Relaxed structures from a DFT study of the N-terminated rock-salt TaN(111) / fcc Cu(111) junction

They can include metastable forms and reference structures, such as a clean host or a free molecule. Learned potentials proposed many of the starting structures, and made any amorphous part.

The stack (63 Cu, 36 N and 36 Ta atoms), relaxed in r2SCAN under constraints:
135
Lattice="9.2216 0 0 -4.6108 7.9861 0 0 0 32" pbc="T T F"
Ta 1.537 0.887 6.5
Ta 4.611 0.887 6.5
Ta 7.685 0.887 6.5
Ta 0 3.549 6.5
Ta 3.074 3.549 6.5
Ta 6.148 3.549 6.5
Ta -1.537 6.211 6.5
Ta 1.537 6.211 6.5
Ta 4.611 6.211 6.5
N 0 1.775 7.791
N 3.074 1.775 7.791
N 6.148 1.775 7.791
N -1.537 4.437 7.791
N 1.537 4.437 7.791
N 4.611 4.437 7.791
N -3.074 7.099 7.791
N 0 7.099 7.791
N 3.074 7.099 7.791
Ta 0 0 9.083
Ta 3.074 0 9.083
Ta 6.148 0 9.083
Ta -1.537 2.662 9.083
Ta 1.537 2.662 9.083
Ta 4.611 2.662 9.083
Ta -3.074 5.324 9.083
Ta 0 5.324 9.083
Ta 3.074 5.324 9.083
N 1.478 0.876 10.246
N 6.1 3.513 10.246
N 1.47 6.193 10.257
N 4.718 0.822 10.405
N 7.684 1 10.406
N 0.101 3.489 10.398
N 3.07 3.656 10.395
N 4.719 6.151 10.395
N -1.529 6.316 10.395
Ta 3.053 1.754 11.439
Ta -1.566 4.411 11.435
Ta 3.059 7.064 11.427
Ta -3.039 7.26 11.737
Ta 0.148 1.721 11.785
Ta 6.158 1.931 11.777
Ta 4.76 4.371 11.761
Ta 1.568 4.592 11.765
Ta 0.126 7.029 11.787
N 3.235 0.06 12.909
N 6.265 0.115 12.89
N -1.365 2.727 12.909
N 1.656 2.785 12.925
N -0.118 5.182 12.929
N -2.968 5.439 12.893
N 3.236 5.358 12.91
N 4.501 7.853 12.915
N 4.448 2.599 12.951
Ta 1.54 6.238 14.048
Ta 1.557 0.893 14.053
Ta 6.178 3.552 14.052
Ta 7.858 0.928 14.26
Ta 4.74 1.008 14.341
Ta -1.361 6.236 14.278
Ta 3.162 3.512 14.389
Ta 0.065 3.668 14.421
Ta 4.663 6.307 14.399
N -2.969 7.118 15.235
N 0.095 1.842 15.311
N 6.277 1.82 15.334
N 1.634 4.503 15.316
N 4.674 4.476 15.269
N 3.105 7.151 15.261
N 3.137 1.78 15.353
N -1.488 4.483 15.351
N 0.077 7.157 15.353
Cu 3.033 0.973 17.145
Cu 0.54 1.393 17.149
Cu 7.319 1.736 17.108
Cu -2.3 4.292 17.136
Cu 1.727 5.234 17.132
Cu -0.749 6.216 17.12
Cu 0.924 7.905 17.121
Cu 5.021 2.462 17.193
Cu 4.406 4.889 17.165
Cu -3.196 6.915 17.158
Cu 3.424 7.243 17.166
Cu 1.725 0.298 19.145
Cu 8.475 0.8 19.133
Cu 1.088 2.726 19.126
Cu -1.388 3.229 19.127
Cu 2.866 4.523 19.145
Cu 0.299 5.12 19.126
Cu -2.148 5.755 19.137
Cu 2.046 6.909 19.128
Cu -0.457 7.634 19.133
Cu 6.008 1.385 19.166
Cu 3.554 2.126 19.191
Cu 5.379 3.893 19.165
Cu 4.604 6.359 19.158
Cu 7.076 0.406 21.192
Cu 4.591 1.038 21.205
Cu 2.114 1.668 21.203
Cu -0.361 2.259 21.185
Cu 6.38 2.867 21.202
Cu 3.899 3.515 21.207
Cu 1.402 4.127 21.176
Cu -1.091 4.714 21.183
Cu 5.66 5.341 21.205
Cu 3.17 5.966 21.203
Cu 0.665 6.576 21.191
Cu -1.81 7.188 21.194
Cu -4.275 7.796 21.201
Cu 5.651 0.014 23.233
Cu 3.169 0.628 23.233
Cu 0.686 1.242 23.233
Cu 7.425 1.857 23.233
Cu 4.942 2.471 23.233
Cu 2.459 3.085 23.233
Cu -0.023 3.699 23.233
Cu 6.715 4.314 23.233
Cu 4.233 4.928 23.233
Cu 1.75 5.542 23.233
Cu -0.733 6.157 23.233
Cu -3.215 6.771 23.233
Cu 3.523 7.385 23.233
Cu 1.75 0.218 25.28
Cu 8.489 0.833 25.28
Cu 6.006 1.447 25.28
Cu 3.523 2.061 25.28
Cu 1.041 2.676 25.28
Cu -1.442 3.29 25.28
Cu 5.297 3.904 25.28
Cu 2.814 4.519 25.28
Cu 0.331 5.133 25.28
Cu -2.151 5.747 25.28
Cu 4.587 6.361 25.28
Cu 2.105 6.976 25.28
Cu -0.378 7.59 25.28

One of the parted halves (36 N and 36 Ta atoms), relaxed in r2SCAN with the first 27 atoms held:
72
Lattice="9.2216 0 0 -4.6108 7.9861 0 0 0 32" pbc="T T F"
Ta 1.537 0.887 6.5
Ta 4.611 0.887 6.5
Ta 7.685 0.887 6.5
Ta 0 3.549 6.5
Ta 3.074 3.549 6.5
Ta 6.148 3.549 6.5
Ta -1.537 6.211 6.5
Ta 1.537 6.211 6.5
Ta 4.611 6.211 6.5
N 0 1.775 7.791
N 3.074 1.775 7.791
N 6.148 1.775 7.791
N -1.537 4.437 7.791
N 1.537 4.437 7.791
N 4.611 4.437 7.791
N -3.074 7.099 7.791
N 0 7.099 7.791
N 3.074 7.099 7.791
Ta 0 0 9.083
Ta 3.074 0 9.083
Ta 6.148 0 9.083
Ta -1.537 2.662 9.083
Ta 1.537 2.662 9.083
Ta 4.611 2.662 9.083
Ta -3.074 5.324 9.083
Ta 0 5.324 9.083
Ta 3.074 5.324 9.083
N 7.726 0.869 10.229
N 1.604 0.946 10.342
N 0.08 3.457 10.347
N 3.111 3.58 10.323
N 4.591 6.126 10.316
N 4.475 0.958 10.397
N 6.019 3.622 10.398
N 1.667 6.141 10.365
N -1.686 6.307 10.368
Ta -1.483 4.448 11.443
Ta 0.034 7.047 11.434
Ta 6.205 1.735 11.486
Ta -3.26 7.197 11.648
Ta 3.174 7.202 11.649
Ta -0.032 1.638 11.655
Ta 1.554 4.344 11.729
Ta 3.03 1.932 11.793
Ta 4.523 4.478 11.826
N 6.136 0.024 12.889
N 4.789 2.634 12.907
N 7.653 2.667 12.866
N -2.978 5.322 12.885
N -0.041 5.348 12.884
N 2.877 5.498 12.92
N -1.553 7.968 12.874
N 1.355 2.532 13.023
N -0.046 0.105 13.126
Ta 3.045 3.585 14.04
Ta 4.532 6.161 14.136
Ta 4.508 0.985 14.267
Ta 0.022 3.602 14.293
Ta 6.041 3.571 14.4
Ta -1.618 6.238 14.364
Ta 1.526 6.226 14.416
Ta 1.463 0.943 14.531
Ta 7.646 0.893 14.463
N 3.05 1.779 15.25
N 6.102 1.775 15.248
N -1.569 4.456 15.189
N 1.465 4.477 15.225
N 4.602 4.483 15.225
N -3.106 7.111 15.235
N -0.054 7.14 15.164
N -0.09 1.842 15.326
N 3.018 7.133 15.272

One of the parted halves (65 Cu atoms), relaxed in r2SCAN with the first 26 atoms held:
65
Lattice="9.2216 0 0 -4.6108 7.9861 0 0 0 32" pbc="T T F"
Cu 0.15 0.423 23.301
Cu 6.889 1.037 23.301
Cu 4.407 1.652 23.301
Cu 1.924 2.266 23.301
Cu -0.559 2.88 23.301
Cu 6.18 3.495 23.301
Cu 3.697 4.109 23.301
Cu 1.215 4.723 23.301
Cu -1.268 5.338 23.301
Cu 5.471 5.952 23.301
Cu 2.988 6.566 23.301
Cu 0.505 7.181 23.301
Cu -1.978 7.795 23.301
Cu 4.052 0.218 25.349
Cu 1.569 0.833 25.349
Cu 8.308 1.447 25.349
Cu 5.825 2.061 25.349
Cu 3.343 2.676 25.349
Cu 0.86 3.29 25.349
Cu -1.623 3.904 25.349
Cu 5.116 4.519 25.349
Cu 2.633 5.133 25.349
Cu 0.15 5.747 25.349
Cu -2.332 6.361 25.349
Cu 4.407 6.976 25.349
Cu 1.924 7.59 25.349
Cu 0.146 0.43 17.203
Cu 6.885 1.043 17.203
Cu 4.403 1.658 17.202
Cu 1.92 2.272 17.203
Cu -0.563 2.886 17.203
Cu 6.176 3.501 17.203
Cu 3.693 4.115 17.203
Cu 1.21 4.73 17.203
Cu -1.272 5.344 17.204
Cu 5.467 5.959 17.203
Cu 2.983 6.572 17.203
Cu 0.5 7.187 17.202
Cu -1.982 7.801 17.203
Cu 4.048 0.224 19.223
Cu 1.566 0.839 19.223
Cu 8.304 1.453 19.223
Cu 5.822 2.067 19.223
Cu 3.339 2.682 19.223
Cu 0.856 3.296 19.223
Cu -1.626 3.91 19.223
Cu 5.113 4.525 19.223
Cu 2.63 5.139 19.223
Cu 0.147 5.753 19.223
Cu -2.336 6.368 19.223
Cu 4.403 6.982 19.223
Cu 1.92 7.596 19.223
Cu 7.951 0.017 21.263
Cu 5.468 0.631 21.263
Cu 2.986 1.245 21.262
Cu 0.503 1.859 21.263
Cu 7.242 2.474 21.263
Cu 4.759 3.088 21.263
Cu 2.276 3.702 21.262
Cu -0.206 4.317 21.263
Cu -2.689 4.931 21.263
Cu 4.05 5.546 21.263
Cu 1.567 6.16 21.262
Cu -0.915 6.774 21.263
Cu -3.398 7.388 21.263
